Relaxed structures: amorphous As15Se85

A learned potential made each cell by melting and quenching, and set its density. DFT then relaxed only the atoms.

A cell of the glass (12 As and 68 Se atoms), relaxed in r2SCAN-D3:
80
Lattice="13.6025 0 0 0 13.6025 0 0 0 13.6025" pbc="T T T"
Se 4.361 10.887 0.08
Se 10.284 9.809 0.233
Se 1.961 13.561 0.335
Se 8.623 3.021 0.383
Se 0.773 9.865 0.671
As 4.359 8.587 0.931
Se 1.232 5.396 1.032
Se 6.25 2.651 1.099
Se 6.754 8.282 1.166
Se 9.93 13.321 1.251
Se 5.576 0.255 1.419
As 2.433 11.437 1.455
As 8.739 11.257 1.641
Se 12.175 12.661 1.705
Se 3.328 4.696 2.087
Se 11.53 6.75 2.312
Se 1.549 0.951 2.428
Se 9.687 3.447 2.367
As 12.746 1.252 2.544
Se 9.427 5.799 2.671
Se 6.798 12.959 3.098
Se 4.045 9.321 3.203
Se 6.054 2.939 3.458
Se 9.752 10.938 3.809
Se 6.374 5.235 3.885
As 2.039 8.153 3.918
Se 12.841 5.98 4.121
Se 2.551 4.532 4.255
Se 8.945 8.849 4.473
Se 0.2 11.235 4.831
Se 13.06 1.084 4.967
Se 6.734 9.006 5.273
Se 3.116 6.544 5.355
Se 8.379 1.027 5.522
Se 8.06 5.163 5.51
Se 11.555 2.81 5.563
Se 1.79 9.733 5.732
As 5.44 13.039 6.028
Se 12.379 7.189 6.078
Se 12.062 11.073 6.433
Se 5.279 1.801 6.646
Se 7.722 12.683 6.698
Se 9.971 1.95 7.053
Se 10.901 5.894 7.371
Se 6.763 5.393 7.508
Se 3.069 1.495 7.583
Se 6.757 9.235 7.623
Se 4.009 11.827 7.576
Se 2.432 3.707 7.863
Se 12.354 12.843 7.88
Se 7.819 7.244 8.388
Se 12.312 4.35 8.475
Se 3.668 8.339 8.487
Se 13.592 8.708 8.957
Se 1.757 7.172 9.234
Se 0.566 12.18 9.342
Se 3.783 4.407 9.72
Se 4.37 11.893 9.911
Se 7.248 1.638 9.99
Se 0.869 0.715 10.214
Se 10.851 9.879 10.29
Se 12.634 5.22 10.608
As 3.911 9.581 10.576
Se 10.843 1.856 10.807
Se 6.955 3.742 10.843
Se 9.091 4.991 10.77
Se 6.198 9.007 11.084
Se 8.212 11.725 11.137
As 12.829 8.874 11.237
Se 5.459 6.822 11.581
Se 2.679 4.012 11.701
Se 7.276 0.101 11.887
As 12.663 0.601 11.865
Se 0.451 10.807 12.065
As 10.493 11.444 12.103
As 11.34 3.721 12.167
Se 9.027 6.832 12.349
Se 1.876 6.186 12.598
Se 13.305 2.486 13.146
As 6.923 6.28 13.426

A cell of the glass (12 As and 68 Se atoms), relaxed in r2SCAN-D3:
80
Lattice="13.6025 0 0 0 13.6025 0 0 0 13.6025" pbc="T T T"
Se 4.872 9.522 0.067
Se 2.05 11.738 0.113
Se 11.847 2.423 0.166
Se 10.687 8.915 0.604
Se 6.823 8.299 0.83
Se 1.101 8.25 1.023
As 7.144 0.68 1.09
As 11.492 12.319 1.261
Se 5.369 2.254 1.547
Se 1.807 2.74 1.5
Se 8.948 5.231 1.792
Se 0.616 4.734 1.996
Se 9.97 10.609 2.093
Se 4.065 10.031 2.168
As 12.011 2.31 2.547
Se 4.436 12.326 2.584
Se 0.562 1.158 2.744
As 13.368 9.297 2.736
Se 10.617 0.344 2.812
Se 6.747 12.565 2.751
As 8.533 3.254 3.128
Se 12.236 7.165 3.13
Se 6.179 3.078 3.608
Se 4.68 6.854 3.948
Se 7.166 9.167 4.097
Se 8.528 7.314 4.654
Se 3.09 1.034 4.767
Se 2.748 5.974 4.757
Se 1.054 9.235 4.763
Se 1.589 11.521 4.842
Se 13.12 12.623 5.013
Se 8.887 4.079 5.35
Se 12.039 6.813 5.445
Se 5.269 8.772 5.362
As 10.307 8.456 5.823
Se 9.448 12.189 5.796
Se 5.063 0.777 5.903
As 10.38 2.252 5.951
Se 1.868 2.629 6.117
Se 8.543 0.71 6.16
Se 3.335 4.334 6.468
Se 12.542 13.264 7.195
Se 2.504 9.209 7.624
Se 10.767 11.772 7.688
Se 4.367 12.946 7.746
Se 5.499 6.538 7.776
Se 8.034 9.391 8.119
Se 10.321 3.272 8.198
Se 1.892 7.008 8.249
Se 9.961 7.955 8.175
Se 6.456 12.704 8.666
Se 12.568 5.859 9.074
Se 6.299 8.302 9.167
Se 12.97 9.742 9.153
Se 6.828 1.422 9.341
Se 10.738 1.51 9.605
As 4.823 5.069 9.564
Se 3.034 10.274 9.589
As 0.419 7.438 10.119
Se 0.838 11.216 10.096
Se 2.009 2.316 10.227
Se 7.028 4.577 10.435
Se 8.535 1.125 10.801
Se 13.408 2.497 10.85
Se 11.017 5.464 10.902
As 2.668 0.165 11.175
Se 4.045 6.6 11.317
Se 11.035 11.434 11.527
Se 1.89 5.867 11.675
Se 9.823 9.511 12.101
Se 4.409 1.436 12.256
Se 7.418 7.317 12.434
Se 12.259 6.155 12.706
Se 6.107 13.434 12.692
As 6.649 5.03 12.762
Se 0.881 13.558 12.785
Se 0.813 9.809 12.894
Se 10.119 13.032 13
As 13.573 4.031 13.285
Se 8.801 4.049 13.356

A cell of the glass (12 As and 68 Se atoms), relaxed in r2SCAN-D3:
80
Lattice="13.6025 0 0 0 13.6025 0 0 0 13.6025" pbc="T T T"
Se 10.996 9.585 0.328
Se 11.753 1.953 0.716
As 1.752 1.094 0.828
Se 11.211 4.213 0.82
Se 5.98 10.791 0.783
Se 12.259 11.57 0.803
Se 8.608 5.824 1.138
Se 6.859 2.628 1.189
Se 0.749 6.894 1.292
Se 5.142 5.446 1.439
Se 8.052 11.584 1.457
Se 6.742 7.162 1.583
Se 9.435 9.744 2.069
Se 13.507 1.712 2.255
Se 3.351 1.739 2.52
Se 4.684 10.529 2.75
Se 1.347 8.383 2.968
Se 10.488 6.991 3.523
Se 9.643 0.023 3.608
Se 12.934 9.56 3.624
As 5.109 12.655 3.813
Se 0.219 11.653 4.109
Se 2.989 0.126 4.192
Se 9.038 3.444 4.306
Se 12.141 5.644 4.322
Se 10.79 1.931 4.429
Se 3.839 5.93 4.526
As 8.463 6.491 4.963
Se 5.572 2.57 5.206
Se 7.637 8.749 5.151
Se 10.189 11.974 5.159
As 4.097 8.014 5.691
Se 5.413 11.365 5.847
Se 7.689 2.768 6.148
As 4.514 4.451 6.304
Se 2.304 3.524 6.357
Se 13.109 6.872 6.39
As 11.061 8.212 6.463
Se 0.523 11.906 6.461
Se 6.217 7.868 6.833
Se 12.891 0.246 6.904
Se 9.598 6.365 7.08
Se 1.056 8.764 7.131
Se 9.182 12.597 7.164
Se 12.207 3.458 7.484
Se 5.344 12.899 7.623
Se 2.956 7.658 7.799
Se 2.676 1.861 7.962
Se 10.456 2.205 8.461
As 11.119 13.404 8.469
Se 11.32 9.29 8.552
As 8.874 9.537 8.743
Se 3.472 12.365 8.964
As 12.483 5.131 9.234
Se 7.122 4.52 9.414
Se 4.964 5.481 9.456
Se 6.269 2.264 9.668
Se 1.226 4.89 9.753
As 1.252 2.508 9.867
Se 8.404 7.461 9.912
Se 7.991 0.742 10.021
Se 0.705 10.25 10.293
Se 11.372 3.838 10.934
Se 8.897 10.665 10.868
Se 4.49 11.652 10.97
Se 4.493 9.285 11.346
Se 3.138 2.363 11.387
Se 4.518 6.175 11.6
Se 13.258 8.63 11.605
Se 0.972 12.123 11.705
Se 8.37 8.609 11.99
Se 8.91 1.022 12.18
Se 12.377 12.649 12.346
Se 7.973 5.279 12.534
Se 12.258 5.313 12.639
As 1.546 7.431 12.639
As 5.875 4.196 13.081
Se 3.091 9.154 13.25
Se 2.088 3.193 13.31
Se 6.995 0.7 13.52

A cell of the glass (12 As and 68 Se atoms), relaxed in r2SCAN-D3:
80
Lattice="13.6025 0 0 0 13.6025 0 0 0 13.6025" pbc="T T T"
Se 13.466 6.199 0.151
Se 0.091 2.46 0.272
As 6.539 5.797 0.656
Se 2.249 10.491 0.884
Se 10.912 11.49 0.969
Se 10.65 7.907 1.101
As 5.696 11.192 1.14
Se 2.724 6.197 1.174
Se 6.41 1.14 1.443
Se 10.866 3.536 1.367
Se 7.623 9.77 1.431
Se 2.874 1.594 1.892
As 12.253 6.479 2.249
Se 4.026 9.853 2.237
Se 4.86 5.748 2.311
Se 0.517 12.847 2.424
As 0.568 1.674 2.515
Se 9.905 1.81 2.626
Se 7.648 2.425 2.928
Se 11.914 12.306 2.948
Se 6.166 12.791 2.858
Se 0.009 8.271 3.17
As 2.012 7.008 3.383
Se 1.078 4.767 3.551
Se 7.926 7.2 3.784
Se 10.193 9.918 4.415
Se 3.54 12.822 4.942
Se 2.666 1.419 5.044
As 4.826 2.575 4.967
Se 7.649 5.335 5.193
Se 11.419 4.841 5.402
Se 6.613 10.285 5.416
Se 3.876 4.722 5.543
As 8.486 8.722 5.578
Se 0.131 4.564 5.692
Se 1.079 10.323 5.894
Se 12.838 11.862 6.197
Se 6.432 13.515 6.426
Se 5.796 5.6 6.598
Se 10.995 6.759 6.646
Se 11.05 10.531 6.602
Se 2.706 11.679 6.834
Se 11.472 1.25 7.055
Se 5.66 2.027 7.139
Se 5.66 9.065 7.196
Se 8.663 13.491 7.175
Se 0.126 1.697 7.35
Se 8.82 3.866 7.996
Se 2.653 7.487 8.003
As 10.161 5.727 8.717
As 10.468 2.391 9.022
As 0.799 0.17 9.111
Se 0.783 6.776 9.148
Se 5.781 10.431 9.102
Se 11.999 4.24 9.187
Se 8.373 12.967 9.442
Se 8.114 10.645 9.496
Se 4.398 13.533 9.471
Se 2.698 1.574 9.59
Se 3.866 4.966 9.821
Se 4.238 7.3 9.773
Se 12.846 9.532 9.967
Se 11.584 11.495 10.041
Se 1.695 4.957 10.552
Se 12.966 1.139 10.772
Se 2.338 10.984 10.945
Se 7.133 3.921 11.223
Se 11.526 7.994 11.17
Se 4.247 12.372 11.477
Se 7.712 8.013 11.756
As 12.609 12.643 11.939
Se 9.13 4.852 11.993
Se 2.579 9.238 12.462
Se 10.617 3.162 12.651
Se 5.683 7.484 12.74
Se 8.283 10.099 12.839
Se 2.211 1.654 13.148
Se 10.652 13.333 13.142
Se 5.776 3.775 13.163
As 12.549 8.423 13.294

A cell of the glass (12 As and 68 Se atoms), relaxed in r2SCAN-D3:
80
Lattice="13.6025 0 0 0 13.6025 0 0 0 13.6025" pbc="T T T"
Se 12.264 3.776 0.28
As 9.62 11.336 0.512
As 6.002 12.567 0.627
Se 11.267 13.011 1.07
Se 3.818 3.565 1.205
Se 10.293 4.726 1.204
Se 0.821 13.114 1.29
Se 2.629 6.938 1.39
Se 6.297 10.428 1.662
Se 6.14 6.797 1.811
Se 9.038 2.925 2
Se 12.866 9.727 1.976
Se 2.844 9.128 2.297
Se 1.785 3.504 2.365
Se 2.746 13.347 2.579
As 12.802 12.033 2.707
Se 6.265 0.102 2.781
Se 9.517 8.219 2.875
Se 7.876 6.45 3.239
Se 10.827 2.274 3.495
Se 11.267 6.889 3.642
Se 0.856 9.143 3.595
As 6.556 11.574 3.834
As 2.287 1.731 3.942
Se 10.182 0.114 3.971
Se 5.489 3.112 4.428
Se 0.065 1.457 4.515
Se 4.368 11.121 4.801
Se 0.893 5.866 4.945
Se 5.006 8.864 5.022
Se 11.973 8.324 5.436
Se 8.568 3.882 6.008
As 6.261 4.663 6.065
Se 2.411 4.551 6.223
Se 6.707 0.358 6.251
As 4.641 1.674 6.31
Se 9.869 0.238 6.363
Se 1.467 13.065 6.506
As 9.735 11.469 6.595
As 13.088 6.623 6.75
Se 6.412 8.747 6.878
Se 13.186 0.692 7.346
Se 9.099 7.078 7.734
Se 11.858 10.91 7.673
As 6.281 12.152 7.838
Se 5.342 3.377 7.887
Se 0.866 8.168 8.01
Se 1.303 3.741 8.104
Se 9.17 4.688 8.087
Se 2.622 12.211 8.306
Se 4.765 7.768 8.379
Se 8.515 11.613 8.651
Se 3.803 0.611 9.039
Se 12.221 12.817 8.952
Se 10.769 7.72 9.157
Se 2.162 5.219 9.759
Se 5.934 6.367 9.801
Se 5.807 13.375 9.879
Se 0.557 6.91 9.97
Se 9.133 1.989 10.162
Se 3.594 10 10.812
Se 0.925 0.665 11.132
Se 11.204 1.509 11.209
Se 9.661 7.235 11.265
Se 4.723 3.587 11.395
Se 0.644 11.839 11.395
Se 12.046 3.681 11.567
Se 8.182 3.465 11.746
Se 5.69 9.606 11.723
Se 10.326 10.765 11.842
As 5.211 7.238 12.002
Se 12.262 9.593 12.203
Se 11.526 7.256 12.572
Se 2.693 0.837 12.677
Se 6.351 2.441 12.746
As 2.729 3.269 12.694
Se 2.366 11.04 12.66
Se 2.086 7.188 12.806
Se 8.14 12.917 13.097
Se 7.134 6.399 13.22

A cell of the glass (12 As and 68 Se atoms), relaxed in r2SCAN-D3:
80
Lattice="13.6025 0 0 0 13.6025 0 0 0 13.6025" pbc="T T T"
Se 11.591 12.7 0.049
Se 6.308 5.911 0.397
Se 1.991 0.12 0.463
Se 3.95 6.108 0.522
Se 3.384 8.396 0.545
Se 8.437 10.282 0.621
Se 12.155 5.215 1.629
As 6.435 9.715 1.87
Se 0.614 4.204 2.137
As 10.44 3.562 2.216
Se 11.979 13.525 2.253
Se 6.925 2.72 2.356
Se 9.183 5.629 2.484
As 6.813 5.112 2.665
Se 6.302 11.992 2.788
As 10.053 12.251 2.92
Se 11.413 8.89 3.194
Se 2.956 2.252 3.297
Se 2.639 11.938 3.403
Se 7.71 8.445 3.477
Se 3.09 6.251 3.722
Se 4.032 8.333 4.029
Se 1.168 1.206 4.475
As 6.331 1.992 4.603
Se 10.695 3.434 4.641
Se 10.877 10.758 4.578
Se 4.79 11.831 4.567
Se 9.218 0.088 4.663
Se 1.204 10.685 4.66
Se 4.304 3.165 4.972
Se 11.952 7.487 4.962
Se 11.215 1.23 5.209
Se 6.081 8.187 5.195
Se 0.082 4.745 5.353
Se 1.891 6.134 5.843
Se 7.212 3.818 5.903
Se 10.008 6.709 6.051
Se 0.804 2.65 6.255
Se 0.511 12.185 6.436
Se 7.769 10.717 7.091
Se 5.939 0.024 7.207
Se 3.593 13.118 7.242
Se 2.808 9.285 7.391
As 12.779 10.572 7.618
Se 9.318 12.47 7.727
Se 0.622 8.663 8.035
Se 7.354 2.926 8.144
Se 10.238 7.847 8.108
Se 10.631 3.456 8.221
Se 8.176 8.942 8.495
Se 12.394 4.884 8.586
As 4.345 6.305 8.656
Se 8.667 4.756 8.768
Se 4.219 8.685 9.154
Se 4.258 3.149 9.261
Se 13.019 11.98 9.561
Se 6.094 13.265 9.569
As 3.724 13.43 9.726
Se 2.344 6.063 9.989
Se 9.424 12.608 10.035
Se 2.086 3.676 10.07
Se 6.13 6.091 10.294
Se 11.149 11.091 10.651
Se 12.668 4.792 10.934
Se 3.69 11.537 11.247
As 5.211 4.057 11.305
As 12.46 7.175 11.336
Se 7.055 2.513 11.351
Se 8.718 7.393 11.903
Se 10.436 2.298 12.043
Se 8.08 9.678 11.985
As 1.597 12.41 12.086
As 1.964 8.688 12.187
Se 8.704 3.657 12.716
Se 10.748 7.403 13.017
Se 9.663 0.249 13.071
Se 0.391 7.167 13.171
Se 0.374 1.652 13.281
Se 0.872 10.498 13.318
Se 1.429 3.691 13.583
